Relaxed structures from a DFT study of Cr on Ni's site at the 1/2⟨110⟩ edge dislocation in Ni (Fm-3m)

They can include metastable forms and reference structures, such as a clean host or a free molecule. Learned potentials proposed many of the starting structures, and made any amorphous part.

The defect in the dipole's cell (CrNi743, net moment 478.9 μB), relaxed in RPBE with the first 506 atoms held:
744
Lattice="39.1815 0 0 0.065 24.6281 2.177 0 0 8.7077" pbc="T T T"
Ni 5.108 1.244 0.644
Ni 7.734 1.296 0.631
Ni 10.379 1.299 0.629
Ni 13.014 1.258 0.639
Ni 28.683 6.847 0.636
Ni 23.668 6.92 0.636
Ni 26.174 6.865 0.636
Ni 31.193 6.863 0.636
Ni 33.701 6.915 0.635
Ni 21.172 7.009 0.636
Ni 36.202 7.001 0.634
Ni 18.698 7.128 0.649
Ni 38.684 7.111 0.64
Ni 36.464 0.9 0.699
Ni 18.248 1.038 0.679
Ni 39.068 1.021 0.682
Ni 2.495 1.144 0.663
Ni 15.633 1.165 0.658
Ni 1.95 7.242 0.672
Ni 16.267 7.271 0.694
Ni 4.35 7.377 0.751
Ni 13.881 7.39 0.792
Ni 6.726 7.414 0.866
Ni 9.112 7.386 0.933
Ni 11.504 7.396 0.901
Ni 17.029 3.124 1.344
Ni 3.725 3.226 1.322
Ni 14.4 3.247 1.309
Ni 6.372 3.305 1.284
Ni 9.052 3.316 1.261
Ni 11.738 3.307 1.273
Ni 35.106 2.874 1.392
Ni 19.637 2.994 1.37
Ni 37.691 2.981 1.375
Ni 1.107 3.103 1.352
Ni 24.971 8.947 1.364
Ni 27.45 8.913 1.356
Ni 29.931 8.911 1.356
Ni 32.411 8.943 1.363
Ni 22.498 9.021 1.375
Ni 34.887 9.013 1.372
Ni 20.04 9.131 1.393
Ni 37.35 9.117 1.386
Ni 0.614 9.246 1.412
Ni 17.6 9.268 1.424
Ni 3.046 9.382 1.454
Ni 15.171 9.404 1.471
Ni 5.475 9.473 1.51
Ni 12.743 9.474 1.529
Ni 37.196 15.342 1.452
Ni 0.458 15.472 1.48
Ni 17.768 15.489 1.479
Ni 2.919 15.581 1.495
Ni 15.308 15.595 1.495
Ni 5.393 15.655 1.505
Ni 7.874 15.692 1.512
Ni 10.355 15.694 1.513
Ni 12.835 15.663 1.506
Ni 7.901 9.487 1.557
Ni 10.321 9.48 1.565
Ni 7.706 5.32 1.839
Ni 10.4 5.315 1.826
Ni 4.979 5.29 1.928
Ni 13.115 5.297 1.888
Ni 18.449 5.08 2.047
Ni 2.304 5.186 2.016
Ni 15.824 5.208 1.991
Ni 26.131 4.813 2.101
Ni 28.675 4.793 2.104
Ni 31.219 4.811 2.102
Ni 23.583 4.872 2.093
Ni 33.765 4.868 2.095
Ni 21.026 4.964 2.076
Ni 36.318 4.956 2.081
Ni 38.884 5.065 2.058
Ni 33.618 11.035 2.101
Ni 21.322 11.14 2.126
Ni 36.073 11.129 2.122
Ni 38.519 11.255 2.146
Ni 6.521 23.87 2.143
Ni 9.123 23.899 2.14
Ni 11.729 23.88 2.143
Ni 18.88 11.273 2.152
Ni 1.777 11.389 2.175
Ni 16.441 11.41 2.183
Ni 4.22 11.498 2.208
Ni 13.998 11.509 2.219
Ni 6.668 11.551 2.242
Ni 38.304 17.478 2.225
Ni 1.602 17.592 2.234
Ni 16.632 17.608 2.233
Ni 4.101 17.68 2.233
Ni 6.608 17.737 2.232
Ni 11.627 17.743 2.233
Ni 14.134 17.693 2.233
Ni 9.118 17.758 2.233
Ni 37.903 23.568 2.189
Ni 1.325 23.69 2.171
Ni 16.931 23.709 2.169
Ni 3.924 23.797 2.155
Ni 14.329 23.814 2.152
Ni 9.111 11.559 2.261
Ni 11.552 11.55 2.251
Ni 1.19 1.083 2.85
Ni 16.941 1.103 2.846
Ni 3.801 1.199 2.83
Ni 14.324 1.217 2.825
Ni 6.419 1.277 2.813
Ni 9.055 1.302 2.806
Ni 11.7 1.285 2.81
Ni 29.938 6.85 2.813
Ni 24.92 6.888 2.813
Ni 27.428 6.852 2.813
Ni 32.447 6.885 2.813
Ni 22.418 6.961 2.812
Ni 34.953 6.954 2.812
Ni 19.931 7.065 2.817
Ni 37.446 7.053 2.812
Ni 0.732 7.174 2.829
Ni 17.476 7.196 2.843
Ni 37.765 0.959 2.868
Ni 3.156 7.313 2.882
Ni 15.07 7.342 2.914
Ni 37.253 13.266 2.881
Ni 0.512 13.399 2.909
Ni 17.709 13.417 2.911
Ni 2.961 13.516 2.931
Ni 15.26 13.531 2.935
Ni 5.305 19.762 2.947
Ni 7.85 19.805 2.942
Ni 10.393 19.809 2.942
Ni 12.938 19.773 2.947
Ni 5.539 7.412 2.986
Ni 12.693 7.405 3.028
Ni 5.42 13.593 2.951
Ni 7.882 13.627 2.967
Ni 10.342 13.628 2.97
Ni 12.802 13.6 2.956
Ni 0.195 19.583 2.977
Ni 2.755 19.685 2.958
Ni 15.489 19.701 2.958
Ni 7.917 7.398 3.088
Ni 10.31 7.385 3.107
Ni 7.709 3.316 3.446
Ni 10.396 3.313 3.439
Ni 38.988 3.041 3.541
Ni 18.335 3.058 3.535
Ni 2.413 3.166 3.515
Ni 15.718 3.189 3.505
Ni 5.044 3.275 3.48
Ni 13.074 3.287 3.467
Ni 26.21 8.926 3.536
Ni 28.69 8.908 3.532
Ni 31.171 8.923 3.536
Ni 23.733 8.979 3.546
Ni 33.65 8.973 3.544
Ni 33.817 2.83 3.576
Ni 20.934 2.935 3.558
Ni 36.397 2.925 3.561
Ni 21.267 9.072 3.56
Ni 36.121 9.061 3.555
Ni 18.818 9.197 3.583
Ni 38.576 9.179 3.574
Ni 1.832 9.315 3.608
Ni 16.385 9.34 3.623
Ni 38.416 15.409 3.645
Ni 3.975 21.765 3.647
Ni 6.55 21.832 3.638
Ni 11.697 21.841 3.638
Ni 14.274 21.78 3.647
Ni 9.123 21.859 3.636
Ni 4.26 9.437 3.658
Ni 13.957 9.45 3.677
Ni 6.689 9.487 3.714
Ni 9.111 9.482 3.743
Ni 11.531 9.481 3.729
Ni 1.686 15.53 3.666
Ni 16.54 15.546 3.665
Ni 4.155 15.623 3.677
Ni 14.072 15.634 3.678
Ni 6.633 15.678 3.686
Ni 9.115 15.697 3.69
Ni 11.595 15.683 3.687
Ni 37.983 21.548 3.684
Ni 1.394 21.666 3.663
Ni 16.857 21.684 3.663
Ni 9.055 5.318 4.001
Ni 11.751 5.312 4.023
Ni 6.346 5.315 4.052
Ni 14.48 5.262 4.12
Ni 19.742 5.019 4.241
Ni 37.598 5.008 4.248
Ni 0.997 5.125 4.218
Ni 17.145 5.144 4.201
Ni 3.63 5.245 4.156
Ni 24.858 4.838 4.275
Ni 27.404 4.798 4.28
Ni 29.947 4.797 4.28
Ni 32.491 4.835 4.277
Ni 22.306 4.915 4.263
Ni 35.04 4.909 4.266
Ni 34.847 11.077 4.288
Ni 20.1 11.204 4.315
Ni 37.297 11.19 4.31
Ni 0.557 11.322 4.337
Ni 17.661 11.343 4.344
Ni 2.625 23.747 4.339
Ni 5.222 23.839 4.325
Ni 15.63 23.765 4.337
Ni 7.821 23.89 4.318
Ni 10.426 23.895 4.318
Ni 13.029 23.852 4.323
Ni 2.998 11.449 4.368
Ni 5.444 11.532 4.402
Ni 12.774 11.536 4.413
Ni 15.22 11.467 4.377
Ni 7.89 11.559 4.431
Ni 10.331 11.557 4.436
Ni 0.359 17.538 4.409
Ni 2.849 17.64 4.411
Ni 5.354 17.713 4.409
Ni 12.881 17.723 4.41
Ni 15.385 17.654 4.41
Ni 7.863 17.752 4.409
Ni 10.373 17.755 4.41
Ni 36.598 23.506 4.375
Ni 18.234 23.647 4.355
Ni 39.206 23.63 4.357
Ni 18.248 1.038 5.032
Ni 39.068 1.021 5.036
Ni 2.495 1.144 5.017
Ni 5.109 1.244 4.998
Ni 15.633 1.165 5.012
Ni 7.734 1.296 4.985
Ni 10.379 1.299 4.983
Ni 13.014 1.258 4.993
Ni 28.683 6.847 4.99
Ni 23.668 6.92 4.989
Ni 26.174 6.865 4.99
Ni 31.193 6.863 4.99
Ni 33.701 6.915 4.989
Ni 21.172 7.009 4.99
Ni 36.202 7.001 4.988
Ni 18.698 7.128 5.003
Ni 38.684 7.111 4.994
Ni 1.95 7.242 5.026
Ni 16.267 7.271 5.048
Ni 36.033 13.2 5.043
Ni 36.464 0.9 5.053
Ni 4.35 7.376 5.105
Ni 13.881 7.39 5.146
Ni 18.93 13.349 5.075
Ni 38.473 13.333 5.073
Ni 1.735 13.461 5.097
Ni 16.486 13.479 5.1
Ni 4.189 13.56 5.118
Ni 6.651 13.615 5.137
Ni 9.112 13.63 5.148
Ni 11.572 13.618 5.142
Ni 14.032 13.571 5.123
Ni 1.477 19.636 5.143
Ni 4.031 19.727 5.128
Ni 14.212 19.741 5.128
Ni 16.768 19.653 5.144
Ni 6.578 19.788 5.12
Ni 9.122 19.812 5.119
Ni 11.665 19.796 5.121
Ni 6.726 7.414 5.22
Ni 38.089 19.525 5.168
Ni 9.112 7.386 5.287
Ni 11.504 7.395 5.255
Ni 6.372 3.305 5.638
Ni 9.051 3.316 5.615
Ni 11.738 3.307 5.626
Ni 35.106 2.874 5.746
Ni 19.637 2.994 5.724
Ni 37.691 2.981 5.728
Ni 1.107 3.103 5.706
Ni 17.029 3.124 5.698
Ni 3.725 3.226 5.675
Ni 14.4 3.247 5.663
Ni 24.971 8.947 5.717
Ni 27.45 8.913 5.71
Ni 29.931 8.911 5.71
Ni 32.411 8.943 5.716
Ni 22.498 9.021 5.729
Ni 34.887 9.013 5.726
Ni 20.04 9.131 5.746
Ni 37.35 9.117 5.739
Ni 0.614 9.246 5.765
Ni 17.6 9.268 5.778
Ni 3.046 9.382 5.808
Ni 15.171 9.404 5.825
Ni 37.196 15.342 5.806
Ni 0.458 15.472 5.834
Ni 17.768 15.489 5.833
Ni 2.919 15.581 5.849
Ni 15.308 15.595 5.849
Ni 0.1 21.609 5.85
Ni 2.686 21.719 5.832
Ni 15.564 21.736 5.831
Ni 5.263 21.803 5.819
Ni 12.985 21.815 5.818
Ni 7.837 21.851 5.813
Ni 10.41 21.855 5.814
Ni 5.475 9.473 5.864
Ni 7.901 9.487 5.911
Ni 10.321 9.48 5.919
Ni 12.743 9.474 5.883
Ni 5.393 15.655 5.858
Ni 7.874 15.692 5.866
Ni 10.355 15.694 5.867
Ni 12.835 15.663 5.86
Ni 7.706 5.32 6.193
Ni 10.4 5.315 6.18
Ni 13.115 5.297 6.241
Ni 15.824 5.208 6.345
Ni 4.98 5.29 6.282
Ni 23.583 4.872 6.447
Ni 33.765 4.868 6.449
Ni 21.026 4.964 6.43
Ni 36.318 4.956 6.435
Ni 18.449 5.08 6.401
Ni 38.884 5.065 6.412
Ni 2.304 5.186 6.37
Ni 26.131 4.813 6.455
Ni 28.675 4.793 6.458
Ni 31.219 4.811 6.456
Ni 33.618 11.035 6.455
Ni 21.322 11.14 6.479
Ni 36.073 11.129 6.476
Ni 18.88 11.273 6.506
Ni 38.519 11.255 6.5
Ni 1.777 11.389 6.529
Ni 16.441 11.41 6.537
Ni 37.903 23.568 6.542
Ni 1.325 23.69 6.525
Ni 16.931 23.709 6.523
Ni 3.924 23.797 6.508
Ni 14.329 23.814 6.506
Ni 6.521 23.87 6.497
Ni 9.123 23.899 6.494
Ni 11.729 23.88 6.496
Ni 4.22 11.498 6.562
Ni 13.998 11.509 6.572
Ni 6.668 11.551 6.596
Ni 9.111 11.559 6.614
Ni 11.552 11.55 6.605
Ni 38.304 17.478 6.579
Ni 1.602 17.592 6.588
Ni 16.632 17.608 6.587
Ni 4.101 17.68 6.587
Ni 6.608 17.737 6.586
Ni 11.627 17.743 6.587
Ni 14.134 17.693 6.587
Ni 9.118 17.758 6.587
Ni 37.765 0.959 7.222
Ni 1.19 1.083 7.204
Ni 16.941 1.103 7.2
Ni 3.801 1.199 7.184
Ni 14.324 1.217 7.179
Ni 6.419 1.277 7.167
Ni 9.056 1.302 7.16
Ni 11.699 1.285 7.164
Ni 29.938 6.85 7.167
Ni 24.92 6.888 7.167
Ni 27.428 6.852 7.167
Ni 32.447 6.885 7.167
Ni 22.418 6.961 7.166
Ni 34.953 6.954 7.166
Ni 19.931 7.065 7.171
Ni 37.446 7.053 7.167
Ni 0.732 7.174 7.183
Ni 17.476 7.196 7.197
Ni 3.156 7.313 7.236
Ni 37.253 13.266 7.235
Ni 15.07 7.342 7.268
Ni 5.539 7.412 7.34
Ni 0.512 13.399 7.263
Ni 17.709 13.417 7.265
Ni 2.961 13.516 7.285
Ni 15.26 13.531 7.289
Ni 5.42 13.593 7.305
Ni 7.882 13.627 7.321
Ni 10.342 13.628 7.324
Ni 12.802 13.6 7.31
Ni 0.195 19.583 7.331
Ni 2.755 19.685 7.312
Ni 15.489 19.701 7.312
Ni 5.305 19.762 7.3
Ni 7.85 19.805 7.296
Ni 10.393 19.809 7.296
Ni 12.938 19.773 7.301
Ni 7.917 7.398 7.442
Ni 12.694 7.405 7.382
Ni 10.31 7.385 7.461
Ni 5.044 3.275 7.834
Ni 7.709 3.316 7.8
Ni 10.396 3.314 7.793
Ni 13.074 3.287 7.821
Ni 33.817 2.83 7.93
Ni 20.934 2.935 7.912
Ni 36.397 2.925 7.915
Ni 38.988 3.041 7.895
Ni 18.335 3.058 7.889
Ni 2.413 3.167 7.869
Ni 15.718 3.19 7.859
Ni 26.21 8.926 7.89
Ni 28.69 8.908 7.886
Ni 31.171 8.923 7.89
Ni 23.733 8.979 7.9
Ni 33.65 8.973 7.898
Ni 21.267 9.072 7.914
Ni 36.121 9.061 7.909
Ni 18.818 9.197 7.937
Ni 38.576 9.179 7.928
Ni 1.832 9.315 7.962
Ni 16.385 9.34 7.977
Ni 4.26 9.437 8.012
Ni 13.957 9.45 8.031
Ni 38.416 15.409 7.999
Ni 1.686 15.53 8.02
Ni 16.54 15.546 8.019
Ni 4.155 15.623 8.031
Ni 14.072 15.634 8.032
Ni 6.633 15.678 8.04
Ni 9.115 15.697 8.045
Ni 11.595 15.683 8.042
Ni 37.984 21.548 8.038
Ni 1.394 21.666 8.017
Ni 16.857 21.684 8.016
Ni 3.975 21.765 8.001
Ni 6.55 21.832 7.992
Ni 11.697 21.841 7.992
Ni 14.274 21.78 8.001
Ni 9.123 21.859 7.99
Ni 6.689 9.487 8.068
Ni 9.111 9.482 8.098
Ni 11.531 9.481 8.083
Ni 6.346 5.315 8.406
Ni 9.054 5.318 8.355
Ni 11.751 5.312 8.377
Ni 3.63 5.245 8.51
Ni 14.48 5.262 8.474
Ni 24.858 4.838 8.629
Ni 27.404 4.798 8.634
Ni 29.947 4.797 8.635
Ni 32.491 4.835 8.631
Ni 22.306 4.915 8.617
Ni 35.04 4.909 8.62
Ni 19.742 5.019 8.595
Ni 37.598 5.008 8.602
Ni 0.997 5.125 8.572
Ni 17.145 5.144 8.556
Ni 34.847 11.077 8.642
Ni 20.1 11.204 8.669
Ni 37.297 11.19 8.664
Ni 0.557 11.322 8.691
Ni 17.661 11.343 8.698
Ni 2.998 11.449 8.722
Ni 15.22 11.467 8.731
Ni 36.598 23.506 8.729
Ni 18.234 23.647 8.709
Ni 39.206 23.63 8.711
Ni 2.625 23.747 8.694
Ni 5.222 23.839 8.679
Ni 15.63 23.765 8.691
Ni 7.821 23.89 8.672
Ni 10.426 23.895 8.672
Ni 13.029 23.852 8.677
Ni 5.444 11.532 8.757
Ni 12.774 11.536 8.767
Ni 7.89 11.559 8.785
Ni 10.331 11.557 8.79
Ni 0.359 17.538 8.763
Ni 2.85 17.64 8.765
Ni 5.354 17.713 8.763
Ni 12.881 17.723 8.764
Ni 15.385 17.654 8.764
Ni 7.863 17.752 8.763
Ni 10.373 17.755 8.764
Ni 36.033 13.2 9.397
Ni 18.93 13.349 9.429
Ni 38.473 13.333 9.427
Ni 1.735 13.461 9.452
Ni 16.486 13.479 9.454
Ni 4.189 13.56 9.472
Ni 6.651 13.615 9.491
Ni 9.112 13.63 9.502
Ni 11.572 13.618 9.496
Ni 14.032 13.571 9.477
Ni 38.089 19.525 9.522
Ni 1.477 19.636 9.497
Ni 4.031 19.727 9.482
Ni 14.212 19.741 9.482
Ni 16.768 19.653 9.498
Ni 6.578 19.788 9.475
Ni 9.121 19.812 9.473
Ni 11.665 19.796 9.475
Ni 0.1 21.609 10.204
Ni 2.686 21.719 10.186
Ni 15.564 21.736 10.185
Ni 5.263 21.803 10.173
Ni 12.985 21.815 10.173
Ni 7.837 21.851 10.168
Ni 10.41 21.855 10.168
Ni 26.06 0.731 0.721
Ni 28.665 0.705 0.724
Ni 31.271 0.731 0.725
Ni 23.457 0.806 0.714
Ni 33.866 0.797 0.715
Ni 20.856 0.911 0.697
Ni 25.068 15.128 1.349
Ni 24.807 2.798 1.402
Ni 27.382 2.752 1.407
Ni 29.955 2.751 1.408
Ni 32.529 2.793 1.404
Ni 22.227 2.881 1.389
Ni 32.336 15.125 1.352
Ni 22.64 15.216 1.406
Ni 34.765 15.208 1.408
Ni 20.211 15.355 1.451
Ni 28.708 17.216 1.94
Ni 26.307 17.193 1.991
Ni 31.092 17.189 1.99
Ni 23.774 11.041 2.104
Ni 26.234 10.989 2.084
Ni 28.695 10.973 2.075
Ni 31.156 10.985 2.083
Ni 23.936 17.22 2.097
Ni 33.466 17.217 2.105
Ni 35.862 17.345 2.19
Ni 21.547 17.355 2.186
Ni 19.109 17.493 2.224
Ni 27.404 23.309 2.234
Ni 30.063 23.318 2.238
Ni 24.759 23.369 2.228
Ni 32.679 23.351 2.225
Ni 35.293 23.448 2.207
Ni 22.152 23.456 2.206
Ni 19.538 23.583 2.187
Ni 27.478 13.045 2.79
Ni 29.92 13.043 2.79
Ni 25.033 13.07 2.816
Ni 32.365 13.066 2.816
Ni 34.812 13.142 2.85
Ni 27.362 0.712 2.898
Ni 29.967 0.71 2.902
Ni 24.76 0.76 2.895
Ni 32.568 0.758 2.898
Ni 35.164 0.845 2.885
Ni 22.158 0.854 2.884
Ni 19.553 0.974 2.865
Ni 22.588 13.15 2.851
Ni 20.149 13.28 2.883
Ni 20.635 19.478 3.012
Ni 36.793 19.465 3.009
Ni 18.049 19.599 2.978
Ni 34.155 19.348 3.076
Ni 23.281 19.356 3.078
Ni 26.008 19.291 3.195
Ni 28.735 19.286 3.23
Ni 31.436 19.287 3.172
Ni 26.282 15.112 3.507
Ni 28.701 15.117 3.483
Ni 31.122 15.115 3.503
Ni 28.669 2.745 3.585
Ni 23.518 2.835 3.574
Ni 26.095 2.769 3.582
Ni 31.242 2.767 3.584
Ni 23.854 15.163 3.556
Ni 33.55 15.157 3.558
Ni 21.427 15.284 3.608
Ni 35.979 15.273 3.609
Ni 18.992 15.425 3.644
Ni 24.699 21.326 3.744
Ni 32.741 21.321 3.744
Ni 22.064 21.433 3.711
Ni 35.375 21.424 3.711
Ni 19.451 21.564 3.684
Ni 27.38 21.285 3.769
Ni 30.077 21.289 3.774
Ni 27.506 17.212 4.118
Ni 29.9 17.208 4.128
Ni 25.126 17.195 4.214
Ni 32.278 17.189 4.224
Ni 25.004 11.009 4.27
Ni 27.465 10.977 4.255
Ni 29.925 10.975 4.254
Ni 32.387 11.005 4.269
Ni 22.547 11.085 4.291
Ni 22.749 17.283 4.326
Ni 34.659 17.275 4.331
Ni 20.335 17.427 4.387
Ni 37.077 17.414 4.389
Ni 17.874 17.554 4.407
Ni 26.083 23.322 4.403
Ni 28.728 23.299 4.408
Ni 31.37 23.323 4.41
Ni 23.459 23.401 4.394
Ni 33.987 23.394 4.393
Ni 20.845 23.519 4.374
Ni 28.699 13.042 4.964
Ni 31.142 13.05 4.977
Ni 23.81 13.103 5.01
Ni 26.257 13.052 4.979
Ni 33.589 13.097 5.01
Ni 21.368 13.212 5.045
Ni 26.061 0.73 5.076
Ni 28.664 0.704 5.079
Ni 31.267 0.727 5.077
Ni 23.461 0.801 5.066
Ni 33.866 0.797 5.069
Ni 20.857 0.911 5.051
Ni 21.949 19.415 5.218
Ni 35.483 19.404 5.213
Ni 19.338 19.541 5.169
Ni 24.617 19.312 5.311
Ni 32.799 19.308 5.306
Ni 27.377 19.285 5.388
Ni 30.103 19.284 5.386
Ni 22.227 2.881 5.743
Ni 25.068 15.131 5.705
Ni 27.493 15.119 5.665
Ni 29.912 15.116 5.664
Ni 32.336 15.126 5.706
Ni 24.807 2.797 5.756
Ni 27.382 2.752 5.761
Ni 29.955 2.751 5.761
Ni 32.529 2.793 5.757
Ni 22.64 15.216 5.761
Ni 34.765 15.208 5.762
Ni 20.211 15.355 5.805
Ni 18.152 21.626 5.85
Ni 26.037 21.293 5.935
Ni 31.413 21.298 5.941
Ni 23.378 21.374 5.907
Ni 34.062 21.367 5.903
Ni 20.755 21.499 5.874
Ni 36.682 21.486 5.873
Ni 28.726 21.282 5.952
Ni 26.314 17.198 6.329
Ni 28.706 17.217 6.282
Ni 31.091 17.191 6.347
Ni 26.234 10.989 6.438
Ni 28.695 10.973 6.429
Ni 31.156 10.986 6.437
Ni 23.774 11.042 6.457
Ni 23.94 17.222 6.453
Ni 33.466 17.217 6.459
Ni 35.861 17.345 6.543
Ni 21.548 17.355 6.54
Ni 19.539 23.583 6.541
Ni 19.109 17.493 6.577
Ni 27.404 23.313 6.576
Ni 30.047 23.304 6.588
Ni 24.774 23.353 6.577
Ni 32.68 23.352 6.58
Ni 35.293 23.447 6.561
Ni 22.152 23.456 6.561
Ni 27.478 13.044 7.144
Ni 29.921 13.042 7.144
Ni 24.76 0.762 7.249
Ni 35.164 0.845 7.238
Ni 22.159 0.853 7.236
Ni 19.553 0.974 7.219
Ni 25.032 13.07 7.17
Ni 32.366 13.066 7.17
Ni 34.812 13.143 7.204
Ni 22.588 13.151 7.205
Ni 20.149 13.28 7.237
Ni 27.362 0.712 7.254
Ni 29.967 0.711 7.255
Ni 32.567 0.757 7.251
Ni 18.049 19.599 7.331
Ni 34.155 19.348 7.428
Ni 23.285 19.355 7.442
Ni 20.636 19.478 7.366
Ni 36.794 19.465 7.363
Ni 26.016 19.289 7.528
Ni 31.435 19.287 7.537
Ni 28.725 19.284 7.562
Ni 28.704 15.111 7.836
Ni 28.669 2.746 7.939
Ni 23.518 2.836 7.927
Ni 26.095 2.769 7.936
Ni 31.242 2.768 7.937
Ni 26.28 15.116 7.858
Ni 31.123 15.116 7.858
Ni 23.853 15.165 7.91
Ni 33.551 15.157 7.912
Ni 21.427 15.284 7.962
Ni 35.979 15.274 7.963
Ni 18.992 15.425 7.998
Ni 19.451 21.564 8.038
Ni 24.708 21.321 8.1
Ni 27.38 21.29 8.126
Ni 30.067 21.284 8.129
Ni 32.742 21.321 8.099
Ni 22.064 21.433 8.066
Ni 35.375 21.424 8.064
Ni 27.507 17.215 8.459
Ni 29.895 17.206 8.483
Ni 25.004 11.009 8.624
Ni 27.465 10.977 8.609
Ni 29.925 10.975 8.608
Ni 32.387 11.005 8.623
Ni 22.547 11.086 8.645
Ni 25.131 17.198 8.571
Ni 32.277 17.188 8.578
Ni 22.75 17.283 8.68
Ni 34.658 17.276 8.685
Ni 20.335 17.427 8.74
Ni 37.077 17.414 8.743
Ni 23.463 23.399 8.746
Ni 33.987 23.394 8.748
Ni 20.845 23.518 8.728
Ni 17.874 17.553 8.761
Ni 26.086 23.324 8.761
Ni 28.726 23.3 8.766
Ni 31.366 23.32 8.761
Ni 28.699 13.042 9.318
Ni 31.142 13.049 9.331
Ni 26.257 13.053 9.332
Ni 23.81 13.102 9.364
Ni 33.589 13.097 9.364
Ni 21.368 13.211 9.398
Ni 19.335 19.541 9.523
Ni 21.939 19.414 9.57
Ni 35.486 19.404 9.566
Ni 24.646 19.314 9.671
Cr 27.372 19.274 9.747
Ni 30.075 19.282 9.739
Ni 32.814 19.306 9.656
Ni 27.492 15.12 10.018
Ni 29.911 15.113 10.016
Ni 20.754 21.499 10.228
Ni 36.682 21.486 10.227
Ni 18.151 21.626 10.204
Ni 26.037 21.302 10.294
Ni 28.726 21.289 10.31
Ni 31.411 21.293 10.291
Ni 23.38 21.372 10.257
Ni 34.063 21.367 10.258
